Relaxed surfaces of SnHfSc2Sb2Pt3 (I-4m2)

Miller indices refer to the conventional cell with roughly a = 4.5 Å, c = 19.0 Å. A slab's termination, or an adsorbate's site, needn't be the most stable one. Unless it was free, the lattice is the bulk crystal's, which may come from another functional.

A (001) slab (4 Hf, 12 Pt, 8 Sb, 8 Sc and 4 Sn atoms), relaxed in r2SCAN+rVV10:
36
Lattice="6.3293 0 0 0 6.3293 0 0 0 33.9921" pbc="T T F"
Pt 1.582 1.582 7.976
Sb 6.21 3.284 8.98
Sb 3.284 6.21 8.98
Sc 3.196 3.196 9.155
Sc 6.298 6.298 9.155
Pt 4.747 1.582 10.725
Pt 1.582 4.747 10.725
Hf 3.162 0.003 12.227
Hf 0.003 3.162 12.227
Sn 0.001 0.001 12.265
Sn 3.164 3.164 12.265
Pt 1.582 1.582 13.801
Pt 4.747 4.747 13.795
Sc 0 0 15.414
Sb 3.165 -0.001 15.415
Sb -0.001 3.165 15.415
Sc 3.165 3.165 15.414
Pt 4.747 1.582 16.996
Pt 1.582 4.747 16.996
Sb 0.001 0.001 18.578
Sc 3.164 0 18.578
Sc 0 3.164 18.578
Sb 3.164 3.164 18.578
Pt 1.582 1.582 20.197
Pt 4.747 4.747 20.191
Sn 6.329 3.165 21.727
Sn 3.165 6.329 21.727
Hf 3.168 3.168 21.765
Hf 6.326 6.326 21.765
Pt 4.747 1.582 23.267
Pt 1.582 4.747 23.267
Sc 3.133 0.031 24.837
Sc 0.031 3.133 24.837
Sb 0.12 0.12 25.012
Sb 3.045 3.045 25.012
Pt 4.747 4.747 26.016

A (001) slab (2 Hf, 6 Pt, 4 Sb, 4 Sc and 2 Sn atoms), relaxed in r2SCAN+rVV10 with the first 9 atoms held:
18
Lattice="4.4755 0 0 0 4.4755 0 0 0 32.4141" pbc="T T F"
Sn 0 0 12.248
Hf 2.238 2.238 12.248
Pt 0 2.238 13.8
Sc 0 0 15.412
Sb 2.238 2.238 15.418
Pt 2.238 0 16.996
Sb 0 0 18.574
Sc 2.238 2.238 18.58
Pt 0 2.238 20.192
Pt 0 2.238 7.797
Sb 2.238 2.238 9.026
Sc 0 0 9.123
Pt 2.238 0 10.716
Sn 2.238 2.238 21.725
Hf 0 0 21.758
Pt 2.238 0 23.256
Sc 2.238 2.238 24.83
Sb 0 0 25.007

A (100) slab (5 Hf, 15 Pt, 10 Sb, 10 Sc and 5 Sn atoms), relaxed in r2SCAN+rVV10:
45
Lattice="4.4755 0 0 0 18.9921 0 0 0 23.951" pbc="T T F"
Sn 0 18.866 7.228
Sb 0 6.309 7.326
Sb 0 12.53 7.298
Sc 0 3.124 7.578
Pt 2.238 8.016 7.621
Hf 0 9.518 7.604
Sc 0 15.768 7.552
Pt 2.238 1.551 7.7
Pt 2.238 14.186 7.677
Hf 2.238 0.012 9.731
Pt 0 4.763 9.742
Sc 2.238 6.369 9.672
Sc 2.238 12.683 9.725
Sb 2.238 15.862 9.732
Pt 0 17.424 9.728
Sb 2.238 3.238 9.759
Sn 2.238 9.554 9.772
Pt 0 11.043 9.772
Sn 0 0.019 11.975
Pt 2.238 1.595 11.975
Sc 0 3.185 11.975
Sb 0 6.351 11.975
Pt 2.238 7.962 11.975
Hf 0 9.492 11.975
Sb 0 12.696 11.975
Pt 2.238 14.285 11.975
Sc 0 15.855 11.975
Hf 2.238 0.012 14.22
Sb 2.238 3.238 14.192
Pt 0 4.763 14.209
Sn 2.238 9.554 14.179
Pt 0 11.043 14.179
Sc 2.238 12.683 14.226
Sb 2.238 15.862 14.219
Pt 0 17.424 14.223
Sc 2.238 6.369 14.279
Pt 2.238 1.551 16.251
Pt 2.238 8.016 16.33
Hf 0 9.518 16.347
Pt 2.238 14.186 16.274
Sc 0 3.124 16.373
Sc 0 15.768 16.399
Sb 0 6.309 16.624
Sb 0 12.53 16.652
Sn 0 18.866 16.723

A (116) slab (5 Hf, 15 Pt, 10 Sb, 10 Sc and 5 Sn atoms), relaxed in r2SCAN+rVV10:
45
Lattice="6.3293 0 0 0 13.4279 0 0 0 23.9948" pbc="T T F"
Sn 0.139 0.016 7.206
Sb 0.065 4.453 7.35
Sb 0.106 8.946 7.355
Sc 3.192 4.46 7.608
Sc 3.221 8.959 7.592
Hf 3.187 13.415 7.615
Pt 4.72 2.174 7.691
Pt 4.759 6.705 7.728
Pt 4.768 11.24 7.651
Sc 6.278 2.24 9.72
Sc 6.305 6.719 9.747
Hf 6.303 11.179 9.718
Pt 1.579 13.4 9.739
Sb 3.085 2.247 9.786
Pt 1.577 4.48 9.777
Sb 3.101 6.712 9.772
Pt 1.593 8.972 9.794
Sn 3.124 11.179 9.761
Sb 6.293 0.005 11.99
Pt 4.698 2.239 11.997
Sc 3.137 4.485 12.007
Sb 6.293 4.473 12.005
Pt 4.711 6.736 12.022
Hf 3.155 8.953 11.997
Sn 6.313 8.953 11.997
Pt 4.711 11.17 11.973
Sc 3.137 13.421 11.988
Sb 3.085 2.231 14.208
Sn 3.124 6.727 14.233
Pt 1.593 8.934 14.2
Sb 3.101 11.194 14.222
Sc 6.305 11.187 14.248
Pt 1.577 13.426 14.218
Sc 6.278 2.238 14.275
Pt 1.579 4.506 14.256
Hf 6.303 6.727 14.276
Pt 4.72 2.304 16.304
Pt 4.768 6.666 16.344
Pt 4.759 11.201 16.267
Sc 3.192 0.018 16.386
Hf 3.187 4.491 16.38
Sc 3.221 8.947 16.403
Sb 0.065 0.025 16.645
Sb 0.106 8.96 16.639
Sn 0.139 4.462 16.789

A (101) slab (3 Hf, 9 Pt, 6 Sb, 6 Sc and 3 Sn atoms), relaxed in r2SCAN+rVV10 with the first 9 atoms held:
27
Lattice="4.4755 0 0 -2.2377 9.7561 0 0 0 27.3429" pbc="T T F"
Sn 2.238 8.73 11.856
Pt 2.238 0.484 12.212
Sc 0 2.053 12.582
Sb 0 5.131 13.307
Pt 2.238 6.705 13.678
Hf 0 8.216 14.034
Sb 2.238 1.546 14.761
Pt 0 3.082 15.123
Sc 2.238 4.624 15.487
Sn 0 0.163 7.616
Pt 2.238 1.51 8.068
Sc 0 3.176 8.29
Sb 0 6.13 8.777
Pt 2.238 7.749 9.322
Hf 0 9.167 9.667
Sb 2.238 2.612 10.474
Pt 0 4.122 10.787
Sc 2.238 5.696 11.065
Sn 2.238 7.678 16.232
Pt 0 9.186 16.538
Sc 0 0.993 16.908
Sb 0 4.175 17.646
Pt 2.238 5.725 18.13
Hf 0 7.234 18.403
Pt 0 2.017 19.235
Sb 2.238 0.34 19.28
Sc 2.238 3.449 19.573

A (001) slab (6 Hf, 18 Pt, 12 Sb, 12 Sc and 6 Sn atoms), relaxed in r2SCAN+rVV10 with the first 20 atoms held:
54
Lattice="6.3293 0 0 0 6.3293 0 0 0 43.4881" pbc="T T F"
Pt 4.747 1.582 16.996
Pt 1.582 4.747 16.996
Sb 0 0 18.574
Sc 3.165 0 18.58
Sc 0 3.165 18.58
Sb 3.165 3.165 18.574
Pt 1.582 1.582 20.192
Pt 4.747 4.747 20.192
Hf 0 0 21.744
Sn 3.165 0 21.744
Sn 0 3.165 21.744
Hf 3.165 3.165 21.744
Pt 4.747 1.582 23.296
Pt 1.582 4.747 23.296
Sb 0 0 24.914
Sc 3.165 0 24.908
Sc 0 3.165 24.908
Sb 3.165 3.165 24.914
Pt 1.582 1.582 26.492
Pt 4.747 4.747 26.492
Pt 1.582 1.582 7.976
Sb 6.21 3.284 8.98
Sb 3.284 6.21 8.98
Sc 3.196 3.196 9.155
Sc 6.298 6.298 9.155
Pt 4.747 1.582 10.725
Pt 1.582 4.747 10.725
Hf 3.162 0.003 12.227
Hf 0.003 3.162 12.227
Sn 0.001 0.001 12.265
Sn 3.164 3.164 12.265
Pt 1.582 1.582 13.801
Pt 4.747 4.747 13.795
Sc 0 0 15.414
Sb 3.165 -0.001 15.415
Sb -0.001 3.165 15.415
Sc 3.165 3.165 15.414
Sc 0 0 28.074
Sb 3.165 0.001 28.074
Sb -0.001 3.164 28.074
Sc 3.165 3.164 28.074
Pt 4.747 1.582 29.693
Pt 1.582 4.747 29.687
Sn 3.164 3.165 31.223
Sn 0.001 6.329 31.223
Hf 0.003 3.168 31.261
Hf 3.162 6.326 31.261
Pt 1.582 1.582 32.763
Pt 4.747 4.747 32.763
Sc 6.298 0.031 34.333
Sc 3.196 3.133 34.333
Sb 3.284 0.12 34.508
Sb 6.21 3.045 34.508
Pt 1.582 4.747 35.512
